Relaxed structures: Cmce LaOS(201) on F-43m GaAs(100)

2 cells of LaOS(201) on 6 of GaAs(100), with [010] along [001]; the film is strained by −4.4% and −4.7% in the plane and +5.2% along its normal. The learned potential PET-MAD placed the film on the substrate, for up to three pairs of terminations. DFT then relaxed up to 6 Å on each side of the interface, with the rest of the substrate held and the rest of the film rigid, and the same atoms of each slab alone.

The interface (48 As, 48 Ga, 36 La, 36 O and 36 S atoms), relaxed in r2SCAN+rVV10:
204
Lattice="3.9949 3.9949 0 -11.9848 11.9848 0 0 0 56" pbc="T T F"
Ga 0.001 -0.001 6.567
Ga -3.994 3.994 6.567
Ga -7.989 7.989 6.567
As -0.006 2.286 6.662
As -0.003 5.702 6.661
As -4.001 6.281 6.662
As -3.998 9.697 6.661
As -7.996 10.276 6.662
As -7.993 13.692 6.661
Ga 1.994 1.995 8.169
Ga -2.001 5.99 8.169
Ga 1.993 5.991 8.168
Ga -5.996 9.985 8.169
Ga -2.002 9.986 8.168
Ga -5.997 13.981 8.168
As -2 3.992 9.617
As 1.999 3.991 9.615
As -5.995 7.987 9.617
As -1.996 7.986 9.615
As -9.99 11.982 9.617
As -5.991 11.981 9.615
Ga 0 0 11.024
Ga -3.995 3.995 11.024
Ga 0 3.995 11.024
Ga -7.99 7.99 11.024
Ga -3.995 7.99 11.024
Ga -7.99 11.985 11.024
As 0 1.998 12.437
As -3.995 5.992 12.437
As 0 5.992 12.437
As -7.99 9.987 12.437
As -3.995 9.987 12.437
As -7.99 13.982 12.437
Ga -1.997 1.998 13.849
Ga 1.997 1.997 13.849
Ga -5.992 5.992 13.849
Ga -1.997 5.992 13.849
Ga -9.987 9.987 13.849
Ga -5.992 9.987 13.849
As -1.997 3.995 15.261
As 1.997 3.995 15.261
As -5.992 7.99 15.261
As -1.997 7.99 15.261
As -9.987 11.985 15.261
As -5.992 11.985 15.261
Ga 0 0 16.674
Ga -3.995 3.995 16.674
Ga 0 3.995 16.674
Ga -7.99 7.99 16.674
Ga -3.995 7.99 16.674
Ga -7.99 11.985 16.674
As 0 1.998 18.086
As -3.995 5.992 18.086
As 0 5.992 18.086
As -7.99 9.987 18.086
As -3.995 9.987 18.086
As -7.99 13.982 18.086
Ga -1.997 1.998 19.499
Ga 1.998 1.998 19.499
Ga -5.992 5.992 19.499
Ga -1.997 5.992 19.499
Ga -9.987 9.987 19.499
Ga -5.992 9.987 19.499
As -1.997 3.995 20.911
As 1.997 3.995 20.911
As -5.992 7.99 20.911
As -1.997 7.99 20.911
As -9.987 11.985 20.911
As -5.992 11.985 20.911
Ga -3.99 4.02 22.328
Ga -0.011 3.994 22.299
Ga -4.004 8.016 22.334
Ga -11.981 11.985 22.304
Ga -7.983 11.982 22.316
Ga -3.99 11.952 22.361
As 0.002 1.994 23.694
As -4.049 6.033 23.737
As -0.021 5.987 23.679
As -7.938 9.992 23.739
As -8.019 13.989 23.715
As -3.946 9.963 23.833
Ga 1.976 5.902 25.072
Ga -2.024 6.115 25.072
Ga -9.977 10.13 25.059
Ga 1.964 2.01 25.169
Ga -5.966 9.949 25.229
Ga -1.945 9.921 25.326
As -2.227 4.028 26.291
As -5.755 12.104 26.534
As -10.352 11.987 26.643
As 2.228 4.038 26.723
As -1.679 7.873 26.749
As -6.142 7.954 26.816
Ga -8.081 12.303 26.953
Ga -0.059 3.622 27.065
Ga -3.868 8.19 27.64
O -0.348 2.651 28.632
O -4.032 9.546 28.95
La -2.64 2.776 29.023
S -3.542 5.565 28.991
La -6.221 10.251 28.997
S -7.683 12.885 29.186
S -9.32 12.521 30.436
La 0.812 3.007 30.545
S -0.744 8.6 30.453
La -3.019 10.83 30.561
O 0.606 5.339 30.766
O -7.303 9.257 30.786
O -5.296 11.291 30.914
O -1.48 3.443 31.001
La -9.644 9.646 31.332
La -1.748 5.733 31.381
S -8.289 15.186 31.549
S -4.265 7.264 31.694
S 0.215 0.907 32.656
S -3.734 8.968 32.745
La -2.407 2.42 32.873
La -6.361 10.384 32.853
O -2.646 4.704 33.347
O -0.715 6.706 33.271
O -8.676 10.649 33.25
O -6.647 12.674 33.253
La -8.946 13.012 33.633
La -4.931 5.043 33.688
S 1.438 3.573 33.79
S -6.547 7.57 33.8
S -0.2 3.207 35.022
S -4.195 11.197 35.022
La -1.718 5.761 35.236
La -9.708 9.756 35.236
O -4.003 6.065 35.614
O -1.987 8.084 35.612
O -9.977 12.079 35.612
O -7.998 14.055 35.614
La -0.323 0.365 35.983
La -4.318 8.355 35.983
S 1.125 5.916 36.148
S -6.865 9.911 36.148
S -2.492 3.552 37.379
S -6.487 11.542 37.379
La -5.043 5.109 37.552
La -9.038 13.099 37.552
O 0.615 1.389 37.925
O 2.632 3.408 37.926
O -5.358 7.403 37.926
O -3.38 9.378 37.925
La 0.346 3.707 38.3
La -7.644 7.702 38.3
S -1.165 6.261 38.507
S -9.155 10.256 38.507
S -2.876 5.883 39.659
S -6.871 13.872 39.659
La -0.399 0.447 39.872
La -4.394 8.437 39.872
O -0.668 2.77 40.249
O -4.663 10.76 40.249
O 1.311 4.745 40.251
O -6.678 8.74 40.251
La -2.998 3.041 40.62
La -6.993 11.031 40.62
S -1.55 8.591 40.785
S -9.54 12.586 40.785
S -5.167 6.227 42.015
S -9.162 14.217 42.015
La 0.272 3.79 42.188
La -7.718 7.785 42.188
O -2.06 4.064 42.562
O -0.044 6.083 42.563
O -8.034 10.078 42.563
O -6.055 12.054 42.562
La -2.329 6.383 42.936
La -10.319 10.378 42.936
S 0.155 0.946 43.144
S -3.84 8.936 43.144
S 2.453 4.557 44.307
S -5.537 8.552 44.307
La -3.069 3.11 44.491
La -7.064 11.1 44.491
O -3.249 5.429 44.921
O -1.364 7.475 44.862
O -9.354 11.47 44.862
O -7.244 13.419 44.921
La -5.602 5.77 45.233
La -9.597 13.76 45.233
S -0.258 3.228 45.393
S -4.253 11.218 45.393
S 0.191 4.832 46.657
S -7.799 8.826 46.657
La -2.215 6.536 46.822
La -10.205 10.531 46.822
O -4.564 6.846 47.053
O -8.559 14.836 47.053
O -2.642 8.921 47.311
O -10.632 12.916 47.311
La -1.01 1.11 47.638
La -5.004 9.1 47.638
S -3.389 3.725 47.922
S -7.384 11.714 47.922
La -5.294 5.82 48.972
La -9.289 13.81 48.972
O 2.742 3.953 49.437
S -0.641 6.96 49.425
O -5.248 7.948 49.437
S -8.631 10.955 49.425

The strained slab of Cmce LaOS(201) alone (36 La, 36 O and 36 S atoms), relaxed in r2SCAN+rVV10:
108
Lattice="3.9949 3.9949 0 -11.9848 11.9848 0 0 0 34.56" pbc="T T F"
O -0.284 2.483 6.951
S -3.348 5.268 6.952
O -4.28 10.472 6.951
S -7.343 13.258 6.953
La -2.391 2.592 7.288
La -6.386 10.582 7.288
S -0.652 8.494 8.426
S -8.642 12.489 8.425
La 0.84 2.904 8.761
La -3.156 10.894 8.761
O 0.671 5.266 8.992
O -7.32 9.261 8.992
O -1.436 3.409 9.242
O -5.431 11.399 9.242
La -1.729 5.711 9.511
La -5.724 13.701 9.511
S -4.267 7.245 9.694
S -8.262 15.235 9.694
S 0.209 0.904 10.886
S -3.786 8.894 10.886
La 1.562 6.427 11.081
La -6.428 10.422 11.082
O -0.744 6.734 11.424
O -8.734 10.729 11.424
O -2.675 4.741 11.508
O -6.67 12.731 11.508
La -4.948 5.073 11.84
La -8.943 13.063 11.84
S 1.451 3.613 12.013
S -6.539 7.608 12.013
S -0.212 3.236 13.199
S -4.207 11.226 13.199
La -1.73 5.79 13.412
La -9.72 9.785 13.412
O -4.015 6.094 13.791
O -1.999 8.113 13.788
O -9.989 12.108 13.788
O -8.01 14.084 13.791
La -0.335 0.394 14.159
La -4.33 8.384 14.159
S 1.113 5.945 14.324
S -6.877 9.94 14.324
S -2.504 3.581 15.555
S -6.499 11.571 15.555
La -5.055 5.138 15.728
La -9.05 13.128 15.728
O 0.604 1.417 16.102
O 2.62 3.437 16.102
O -5.37 7.432 16.102
O -3.391 9.407 16.102
La 0.334 3.736 16.476
La -7.656 7.731 16.476
S -1.176 6.29 16.683
S -9.166 10.285 16.683
S -2.887 5.912 17.835
S -6.882 13.901 17.835
La -0.41 0.476 18.048
La -4.405 8.466 18.048
O -0.679 2.799 18.425
O 1.3 4.774 18.427
O -6.69 8.769 18.427
O -4.674 10.789 18.425
La -3.01 3.07 18.796
La -7.005 11.06 18.796
S -1.562 8.62 18.961
S -9.552 12.615 18.961
S -5.179 6.256 20.191
S -9.174 14.246 20.191
La 0.26 3.819 20.365
La -7.73 7.814 20.365
O -2.072 4.093 20.738
O -0.055 6.112 20.739
O -8.045 10.107 20.739
O -6.067 12.083 20.738
La -2.341 6.412 21.112
La -10.331 10.407 21.112
S 0.143 0.975 21.32
S -3.852 8.965 21.32
S 2.442 4.586 22.483
S -5.548 8.581 22.483
La -3.081 3.139 22.667
La -7.076 11.129 22.667
O -1.376 7.504 23.038
O -9.366 11.499 23.038
O -3.261 5.459 23.097
O -7.256 13.448 23.097
La -5.614 5.799 23.409
La -9.609 13.789 23.409
S -0.27 3.257 23.569
S -4.265 11.247 23.569
S 0.179 4.861 24.833
S -7.811 8.855 24.833
La -2.227 6.565 24.998
La -10.217 10.56 24.998
O -4.575 6.875 25.23
O -8.57 14.865 25.23
O -2.654 8.95 25.487
O -10.644 12.945 25.487
La -1.021 1.139 25.814
La -5.016 9.129 25.814
S -3.401 3.753 26.098
S -7.396 11.743 26.098
La -5.306 5.849 27.149
La -9.301 13.839 27.149
O 2.73 3.982 27.613
S -0.653 6.989 27.602
O -5.259 7.977 27.613
S -8.643 10.984 27.602

The interface (48 As, 48 Ga, 36 La, 36 O and 36 S atoms), relaxed in r2SCAN+rVV10:
204
Lattice="3.9949 3.9949 0 -11.9848 11.9848 0 0 0 57.6" pbc="T T F"
As 0.002 5.972 6.733
As -3.992 9.967 6.733
As -7.987 13.962 6.733
Ga -1.498 5.989 8.518
Ga 1.494 5.989 8.525
Ga -5.493 9.984 8.518
Ga -2.501 9.984 8.525
Ga -9.488 13.979 8.518
Ga -6.496 13.979 8.525
As -1.998 3.994 9.844
As 1.998 3.991 9.846
As -5.993 7.989 9.844
As -1.997 7.986 9.846
As -9.988 11.984 9.844
As -5.991 11.981 9.846
Ga 0 0.022 11.278
Ga -3.995 4.017 11.278
Ga -0.001 3.974 11.277
Ga -7.99 8.011 11.278
Ga -3.996 7.969 11.277
Ga -7.991 11.964 11.277
As 0 1.998 12.692
As -3.995 5.992 12.692
As 0 5.992 12.692
As -7.99 9.987 12.692
As -3.995 9.987 12.692
As -7.99 13.982 12.692
Ga -1.997 1.998 14.105
Ga 1.997 1.997 14.105
Ga -5.992 5.992 14.105
Ga -1.997 5.992 14.105
Ga -9.987 9.987 14.105
Ga -5.992 9.987 14.105
As -1.997 3.995 15.517
As 1.997 3.995 15.517
As -5.992 7.99 15.517
As -1.997 7.99 15.517
As -9.987 11.985 15.517
As -5.992 11.985 15.517
Ga 0 0 16.93
Ga -3.995 3.995 16.93
Ga 0 3.995 16.93
Ga -7.99 7.99 16.93
Ga -3.995 7.99 16.93
Ga -7.99 11.985 16.93
As 0 1.998 18.342
As -3.995 5.992 18.342
As 0 5.992 18.342
As -7.99 9.987 18.342
As -3.995 9.987 18.342
As -7.99 13.982 18.342
Ga -1.997 1.998 19.754
Ga 1.998 1.998 19.754
Ga -5.992 5.992 19.754
Ga -1.997 5.992 19.754
Ga -9.987 9.987 19.754
Ga -5.992 9.987 19.754
As -1.997 3.995 21.167
As 1.997 3.995 21.167
As -5.992 7.99 21.167
As -1.997 7.99 21.167
As -9.987 11.985 21.167
As -5.992 11.985 21.167
Ga 0 0 22.579
Ga -3.995 3.995 22.579
Ga 0 3.995 22.579
Ga -7.99 7.99 22.579
Ga -3.995 7.99 22.579
Ga -7.99 11.985 22.579
As 0.071 2.015 23.97
As -4.008 6.013 24.014
As 0.084 5.974 23.977
As -7.977 9.97 24.021
As -4.076 9.991 23.995
As -7.974 13.98 23.964
Ga -1.924 5.841 25.338
Ga -1.882 2.033 25.402
Ga -6.084 6.097 25.375
Ga -9.922 14.04 25.406
Ga -6.013 13.971 25.384
Ga -6.021 9.892 25.524
As -2.092 7.966 26.574
As 2.102 4.05 26.81
As -10.006 12.01 26.766
As -6.048 11.979 26.828
As -2.072 3.967 26.878
As -6.199 7.914 27.07
Ga -3.983 7.311 27.971
Ga 0.005 4.328 28.062
Ga -8.062 11.52 28.07
Ga 0.104 0.442 28.233
As -0.923 8.758 28.571
Ga -4.42 12.051 28.621
Ga 0.409 6.749 28.825
As 0.281 2.428 29.58
S -2.743 8.016 29.854
As -8.246 10.107 29.884
O -4.75 10.823 29.937
S -11.464 11.51 30.448
O 1.103 6.861 30.522
La -5.636 8.644 30.672
La 1.906 4.678 30.786
S -8.074 13.739 31.397
S -4.158 6.301 31.818
La -5.39 12.057 31.966
La -1.723 4.017 32.15
O -7.103 7.882 32.39
O -5.074 9.803 32.53
O 0.687 3.872 32.58
O -1.216 1.779 32.653
La 1.107 1.499 32.872
La -2.739 9.459 32.912
S -1.458 6.834 33.029
S -9.446 10.853 33.062
S -7.696 11.398 34.075
S 0.21 7.349 34.211
La -6.122 8.805 34.424
La 1.805 4.769 34.537
O 0.14 0.473 34.84
O 2.126 2.431 34.789
O -5.893 6.484 34.834
O -3.838 8.495 34.847
La -3.561 6.207 35.179
La -7.535 14.166 35.197
S -4.999 12.56 35.295
S -1.043 4.609 35.359
S -1.392 2.953 36.56
S -5.387 10.943 36.56
La 1.162 1.435 36.773
La -2.833 9.425 36.773
O -4.505 5.161 37.15
O -8.5 13.151 37.15
O -2.529 7.14 37.152
O -10.519 11.135 37.152
La -0.239 6.825 37.521
La -8.229 10.82 37.521
S 1.316 4.278 37.685
S -6.674 8.273 37.685
S 2.947 4.656 38.916
S -5.042 8.651 38.916
La -3.485 6.1 39.089
La -7.48 14.09 39.089
O -3.211 3.769 39.463
O -1.192 5.785 39.463
O -9.182 9.78 39.463
O -7.206 11.758 39.463
La -0.892 3.499 39.837
La -4.887 11.489 39.837
S 1.661 1.989 40.045
S -2.333 9.979 40.045
S -2.712 8.268 41.196
S -10.702 12.263 41.196
La -0.158 6.75 41.41
La -8.148 10.745 41.41
O -1.83 2.486 41.786
O 0.146 4.465 41.788
O -7.844 8.46 41.788
O -5.824 10.476 41.786
La 2.436 4.15 42.157
La -5.554 8.145 42.157
S -3.998 5.598 42.322
S -7.993 13.588 42.322
S -2.367 5.976 43.552
S -6.362 13.966 43.552
La -0.81 3.425 43.726
La -4.805 11.415 43.726
O -0.535 1.093 44.099
O 1.484 3.11 44.1
O -6.506 7.105 44.1
O -4.53 9.083 44.099
La -2.211 8.814 44.473
La -10.201 12.809 44.473
S 0.342 7.303 44.681
S -7.648 11.298 44.681
S -0.042 5.607 45.845
S -8.032 9.602 45.845
La 2.506 4.079 46.028
La -5.484 8.074 46.028
O -5.115 5.784 46.399
O -9.11 13.774 46.399
O -3.165 7.894 46.458
O -11.155 11.889 46.458
La -2.824 5.541 46.77
La -6.819 13.531 46.77
S -1.372 2.895 46.931
S -5.367 10.885 46.931
S 0.232 3.344 48.194
S -3.763 11.334 48.194
La -2.058 8.928 48.359
La -10.048 12.923 48.359
O -1.748 6.58 48.591
O -9.738 10.575 48.591
O -3.669 4.506 48.848
O -7.664 12.496 48.848
La 0.505 6.139 49.176
La -7.485 10.134 49.176
S 3.12 3.759 49.459
S -4.87 7.754 49.459
La -2.774 5.849 50.51
La -6.769 13.839 50.51
S 2.361 2.512 50.963
O -0.646 5.896 50.974
S -5.629 6.507 50.963
O -8.636 9.89 50.974
